Relaxed surfaces of In3Te2 (R-3m)

Miller indices refer to the conventional cell with roughly a = 4.2 Å, c = 31.6 Å. A slab's termination, or an adsorbate's site, needn't be the most stable one. Unless it was free, the lattice is the bulk crystal's, which may come from another functional.

A (0001) slab (6 In and 4 Te atoms), relaxed in r2SCAN:
10
Lattice="4.3044 0 0 -2.1522 3.7277 0 0 0 31.472" pbc="T T F"
Te 0 0 7.223
In 2.152 1.243 8.695
In 0 2.485 10.72
In 0 0 12.745
Te 2.152 1.243 14.229
Te 0 2.485 17.243
In 0 0 18.727
In 2.152 1.243 20.752
In 0 2.485 22.777
Te 0 0 24.249

A (01-15) slab (15 In and 10 Te atoms), relaxed in r2SCAN with the first 10 atoms held:
25
Lattice="4.3044 0 0 2.1522 11.8672 0 0 0 29.9445" pbc="T T F"
Te 4.304 6.401 13.246
In 4.304 2.109 13.526
In 2.152 4.489 13.53
In 4.304 11.597 13.522
Te 2.152 9.684 13.805
Te 2.152 4.45 16.422
In 2.152 0.158 16.702
In 4.304 2.537 16.706
In 2.152 9.645 16.698
Te 4.304 7.733 16.981
In 2.143 7.11 6.364
Te 4.297 1.296 7.331
In 4.295 5.294 7.609
In 2.144 3.137 7.818
Te 2.157 7.607 9.334
In 4.301 1.061 10.273
In 4.311 5.933 10.459
Te 4.301 11.058 10.581
In 2.149 3.327 10.779
In 2.155 2.105 19.135
In 4.306 6.579 19.549
In 2.154 10.326 19.548
Te 4.307 3.803 20.288
Te 4.306 11.61 20.932
Te 2.154 7.758 20.97
